Relaxed structures: P4/nmm SmSF(001) on F-43m InP(100)

5 cells of SmSF(001) on 4 of InP(100), with [2-10] along [01-1]; the film is strained by −3.7% and −3.7% in the plane and +4.3% along its normal. The learned potential PET-MAD placed the film on the substrate, for up to three pairs of terminations. DFT then relaxed up to 6 Å on each side of the interface, with the rest of the substrate held and the rest of the film rigid, and the same atoms of each slab alone.

The strained slab of P4/nmm SmSF(001) alone (30 F, 30 S and 30 Sm atoms), relaxed in r2SCAN+rVV10:
90
Lattice="0 8.3241 0 -8.3241 0 0 0 0 33.6" pbc="T T F"
S -3.751 1.267 7.035
S -0.422 2.932 7.035
S -5.416 4.597 7.035
S -2.087 6.262 7.035
S -7.081 7.927 7.035
Sm -1.254 0.435 8.06
Sm -6.249 2.1 8.06
Sm -2.919 3.765 8.06
Sm -7.913 5.43 8.06
Sm -4.584 7.094 8.06
F -5.416 0.435 9.654
F -7.914 1.268 9.654
F -2.087 2.1 9.654
F -4.584 2.933 9.654
F -7.081 3.765 9.654
F -1.254 4.598 9.654
F -3.752 5.43 9.654
F -6.249 6.262 9.654
F -0.422 7.095 9.654
F -2.919 7.927 9.654
Sm -3.752 1.268 11.254
Sm -0.422 2.933 11.254
Sm -5.417 4.598 11.254
Sm -2.087 6.263 11.254
Sm -7.082 7.927 11.254
S -1.255 0.436 12.174
S -6.249 2.101 12.174
S -2.92 3.765 12.174
S -7.914 5.43 12.174
S -4.584 7.095 12.174
S -3.752 1.267 14.273
S -0.422 2.932 14.273
S -5.417 4.597 14.273
S -2.087 6.262 14.273
S -7.082 7.927 14.273
Sm -1.255 0.434 15.205
Sm -6.25 2.099 15.205
Sm -2.92 3.763 15.205
Sm -7.914 5.428 15.205
Sm -4.585 7.093 15.205
F -5.418 0.436 16.798
F -7.915 1.266 16.798
F -2.089 2.1 16.798
F -4.585 2.931 16.798
F -7.083 3.765 16.798
F -1.256 4.596 16.798
F -3.753 5.43 16.798
F -6.25 6.261 16.798
F -0.424 7.095 16.798
F -2.921 7.926 16.798
Sm -3.752 1.268 18.39
Sm -0.423 2.933 18.39
Sm -5.417 4.598 18.39
Sm -2.088 6.263 18.39
Sm -7.082 7.928 18.39
S -1.255 0.436 19.32
S -6.249 2.101 19.32
S -2.92 3.765 19.32
S -7.914 5.43 19.32
S -4.584 7.095 19.32
S -3.752 1.267 21.419
S -0.422 2.932 21.419
S -5.417 4.597 21.419
S -2.087 6.262 21.419
S -7.082 7.927 21.419
Sm -1.256 0.433 22.285
Sm -6.251 2.098 22.285
Sm -2.921 3.763 22.285
Sm -7.916 5.428 22.285
Sm -4.586 7.092 22.285
F -5.415 0.434 23.853
F -7.911 1.267 23.852
F -2.085 2.099 23.853
F -4.581 2.932 23.852
F -7.08 3.764 23.853
F -1.252 4.597 23.852
F -3.75 5.429 23.853
F -6.246 6.262 23.852
F -0.421 7.094 23.853
F -2.916 7.926 23.852
Sm -3.751 1.265 25.402
Sm -0.422 2.93 25.402
Sm -5.416 4.595 25.402
Sm -2.086 6.259 25.402
Sm -7.081 7.924 25.402
S -1.252 0.434 26.397
S -6.247 2.099 26.397
S -2.917 3.764 26.397
S -7.911 5.429 26.397
S -4.582 7.094 26.397

The interface (30 F, 32 In, 32 P, 30 S and 30 Sm atoms), relaxed in r2SCAN+rVV10:
154
Lattice="0 8.3241 0 -8.3241 0 0 0 0 57.6" pbc="T T F"
P -4.158 2.026 6.501
P -8.32 6.188 6.501
In -5.768 2.087 8.323
In -2.56 2.091 8.333
In -1.606 6.25 8.323
In -6.722 6.253 8.333
P -6.248 0.008 9.734
P -2.081 0.005 9.731
P -6.243 4.167 9.731
P -2.086 4.17 9.734
In -0.003 0.025 11.23
In -0.002 4.137 11.225
In -4.165 4.187 11.23
In -4.164 8.3 11.225
P -4.162 2.081 12.694
P 0 2.081 12.694
P -4.162 6.243 12.694
P 0 6.243 12.694
In -6.243 2.081 14.165
In -2.081 2.081 14.165
In -6.243 6.243 14.165
In -2.081 6.243 14.165
P -6.243 0 15.637
P -2.081 0 15.637
P -6.243 4.162 15.637
P -2.081 4.162 15.637
In -4.162 0 17.108
In 0 0 17.108
In -4.162 4.162 17.108
In 0 4.162 17.108
P -4.162 2.081 18.58
P 0 2.081 18.58
P -4.162 6.243 18.58
P 0 6.243 18.58
In -6.243 2.081 20.052
In -2.081 2.081 20.052
In -6.243 6.243 20.052
In -2.081 6.243 20.052
P -6.243 0 21.523
P -2.081 0 21.523
P -6.243 4.162 21.523
P -2.081 4.162 21.523
In -4.162 0 22.994
In 0 0 22.994
In -4.162 4.162 22.994
In 0 4.162 22.994
P -4.162 2.081 24.466
P 0 2.081 24.466
P -4.162 6.243 24.466
P 0 6.243 24.466
In -2.083 2.134 25.93
In -2.104 6.203 25.877
In -6.229 2.158 25.991
In -6.235 6.143 25.983
P -2.198 8.263 27.305
P -6.22 8.289 27.432
P -5.841 4.171 27.549
P -2.141 4.225 27.462
In -8.134 3.961 28.403
In -0.089 0.377 28.575
In -4.169 0.065 29.019
In -3.168 2.701 29.407
P -0.644 2.289 30.041
P -3.865 6.133 30.255
S -6.439 1.55 32.04
S -8.143 5.009 31.959
S -3.27 3.268 32.057
S -4.902 6.586 32.095
S -1.535 8.253 32.067
Sm -0.666 2.443 32.94
Sm -2.366 5.78 32.962
Sm -4.005 0.77 33.107
Sm -5.745 4.064 33.078
Sm -7.416 7.456 33.096
F -8.186 0.787 34.642
F -2.36 1.615 34.624
F -7.363 3.264 34.615
F -1.528 4.104 34.575
F -4.04 4.923 34.617
F -6.521 5.765 34.624
F -0.7 6.593 34.646
F -3.2 7.41 34.643
F -5.681 8.224 34.637
F -4.865 2.424 34.656
Sm -3.188 3.27 36.222
Sm -8.203 4.924 36.227
Sm -1.535 8.259 36.232
Sm -6.53 1.593 36.252
Sm -4.858 6.581 36.252
S -4.03 0.764 37.152
S -0.701 2.429 37.152
S -5.695 4.093 37.152
S -2.365 5.758 37.152
S -7.36 7.423 37.152
S -6.527 1.595 39.251
S -3.198 3.26 39.251
S -8.192 4.925 39.251
S -4.863 6.59 39.251
S -1.533 8.255 39.251
Sm -4.031 0.762 40.184
Sm -0.701 2.427 40.184
Sm -5.696 4.091 40.184
Sm -2.366 5.756 40.184
Sm -7.36 7.421 40.184
F -8.194 0.763 41.776
F -2.367 1.594 41.776
F -4.864 2.428 41.776
F -7.361 3.259 41.776
F -1.535 4.093 41.776
F -4.032 4.924 41.776
F -6.529 5.758 41.776
F -0.702 6.589 41.776
F -3.2 7.423 41.776
F -5.696 8.254 41.776
Sm -6.528 1.596 43.368
Sm -3.199 3.261 43.368
Sm -8.193 4.926 43.368
Sm -4.863 6.591 43.368
Sm -1.534 8.255 43.368
S -4.03 0.764 44.299
S -0.701 2.429 44.299
S -5.695 4.093 44.299
S -2.365 5.758 44.299
S -7.36 7.423 44.299
S -6.527 1.595 46.397
S -3.198 3.26 46.397
S -8.192 4.925 46.397
S -4.863 6.59 46.397
S -1.533 8.255 46.397
Sm -4.032 0.761 47.263
Sm -0.703 2.426 47.263
Sm -5.697 4.091 47.263
Sm -2.367 5.756 47.263
Sm -7.362 7.42 47.263
F -8.191 0.762 48.831
F -2.362 1.595 48.831
F -4.861 2.427 48.831
F -7.357 3.26 48.831
F -1.531 4.092 48.831
F -4.027 4.925 48.831
F -6.526 5.757 48.831
F -0.698 6.59 48.831
F -3.196 7.422 48.831
F -5.692 8.254 48.831
Sm -6.527 1.593 50.38
Sm -3.197 3.258 50.38
Sm -8.192 4.922 50.38
Sm -4.862 6.587 50.38
Sm -1.532 8.252 50.38
S -4.028 0.762 51.375
S -0.698 2.427 51.375
S -5.693 4.092 51.375
S -2.363 5.757 51.375
S -7.357 7.422 51.375
